Relaxed structures from a DFT study of the aqueous cleavage of the B-O bond of BF2-OSi(OH)3 (a cluster model of borosilicate glass) by F⁻; 3 further explicit waters

They can include metastable forms and fragments. Learned potentials proposed many of the starting structures.

The reactants' complex (1 B, 3 F, 9 H, 7 O and 1 Si atoms, charge -1, singlet), relaxed in B3LYP-D4 in a continuum of water:
21
pbc="F F F"
O -0.603 -2.185 -1.126
Si -0.478 -0.629 -0.686
O 0.983 -0.21 -0.123
O -0.916 0.269 -1.961
O -1.595 -0.397 0.546
B -1.859 0.539 1.454
F -2.84 0.366 2.349
F -1.188 1.696 1.543
F 2.06 -1.753 1.42
O 0.723 -3.773 0.574
O -0.575 2.905 -1.668
O 1.574 2.465 -0.032
H -0.166 -2.855 -0.526
H 1.469 -0.845 0.558
H -0.841 1.262 -1.887
H 0.161 -4.101 1.291
H 1.28 -3.041 0.982
H -1.284 3.31 -1.146
H 0.209 2.874 -1.062
H 1.459 1.483 -0.032
H 2.425 2.622 -0.467

The products' complex (1 B, 3 F, 9 H, 7 O and 1 Si atoms, charge -1, singlet), relaxed in B3LYP-D4 in a continuum of water:
21
pbc="F F F"
O 1.674 3.307 -0.895
Si 1.028 1.948 -0.246
O 2.295 1.182 0.457
O 0.385 1.022 -1.43
O -0.101 2.416 0.836
B 0.787 -2.131 0.257
F 0.145 -1.736 1.458
F 2.114 -1.576 0.28
F 0.909 -3.532 0.225
O -2.599 -0.767 -0.671
O 0.03 -1.621 -0.868
O -1.699 0.424 1.653
H 1.079 4.043 -1.102
H 2.308 0.205 0.429
H 0.231 0.061 -1.246
H -1.04 -0.272 1.834
H -3.204 -1.506 -0.506
H 0.255 -2.08 -1.692
H -1.711 -1.181 -0.779
H -2.153 0.079 0.846
H -0.732 1.713 1.158

An intermediate (1 B, 3 F, 9 H, 7 O and 1 Si atoms, charge -1, singlet), relaxed in B3LYP-D4 in a continuum of water:
21
pbc="F F F"
O -0.124 2.138 1.185
Si -0.769 0.891 0.344
O -2.376 0.992 0.601
O -0.499 1.043 -1.273
O -0.129 -0.499 0.889
B 0.085 -1.827 0.421
F 0.159 -2.733 1.503
F -0.96 -2.272 -0.46
F 1.314 -1.934 -0.319
O 2.542 2.241 0.574
O -3.566 -1.371 -0.056
O 2.192 0.408 -1.485
H 0.851 2.255 1.055
H -2.903 0.181 0.389
H 0.429 0.883 -1.553
H 2.561 1.583 -0.16
H 3.105 1.862 1.265
H -2.731 -1.864 -0.187
H -3.999 -1.807 0.694
H 2.066 -0.504 -1.155
H 2.752 0.335 -2.273

An intermediate (1 B, 3 F, 9 H, 7 O and 1 Si atoms, charge -1, singlet), relaxed in B3LYP-D4 in a continuum of water:
21
pbc="F F F"
O 1.695 -2.891 -0.958
Si 1.096 -1.408 -0.603
O 0.75 -0.659 -2.022
O 2.305 -0.666 0.21
O -0.259 -1.499 0.283
B -0.73 -1.097 1.568
F 0.13 -1.484 2.619
F -2.024 -1.606 1.796
F 1.212 1.558 1.039
O -2.326 1.478 -0.2
O -0.85 0.422 1.676
O 0.123 1.94 -1.327
H 1.137 -3.51 -1.449
H 0.484 0.287 -1.935
H 2.044 0.218 0.584
H -1.544 1.714 -0.758
H -2.816 0.817 -0.713
H 0.05 0.925 1.471
H -1.509 0.792 1
H 0.608 1.953 -0.459
H 0.424 2.716 -1.823

An intermediate (1 B, 3 F, 9 H, 7 O and 1 Si atoms, charge -1, singlet), relaxed in B3LYP-D4 in a continuum of water:
21
pbc="F F F"
O -0.7 2.601 1.341
Si 0.064 1.219 0.929
O 1.389 1.731 0.145
O 0.319 0.243 2.175
O -0.863 0.381 -0.224
B -2.243 -0.324 0.031
F -2.736 0.342 1.186
F -3.046 -0.003 -1.077
F -0.299 -2.098 2.027
O 0.343 -0.515 -2.241
O -2.084 -1.711 0.17
O 2.856 -0.138 -1.206
H -1.49 2.524 1.896
H 1.986 1.074 -0.286
H 0.066 -0.778 2.125
H 0.123 -1.451 -2.369
H 1.298 -0.495 -1.988
H -0.374 0.005 -1.074
H -1.427 -1.931 0.886
H 3.582 0.181 -1.766
H 3.236 -0.859 -0.678

A reactant or product on its own (1 B, 2 F, 3 H, 4 O and 1 Si atoms, singlet), relaxed in B3LYP-D4 in a continuum of water:
11
pbc="F F F"
O -1.781 0.66 1.053
Si -0.411 -0.077 0.591
O 0.725 0.113 1.736
O -0.546 -1.67 0.285
O -0.028 0.74 -0.793
B 0.957 0.749 -1.697
F 0.916 1.581 -2.739
F 2.023 -0.056 -1.617
H -2.229 0.372 1.863
H 1.533 -0.423 1.716
H -1.158 -1.988 -0.396

A reactant or product on its own (1 B and 3 F atoms, singlet), relaxed in B3LYP-D4 in a continuum of water:
4
pbc="F F F"
F 0.186 0.809 1.025
B 0 0 0
F 0.88 -0.034 -0.982
F -1.066 -0.775 -0.043
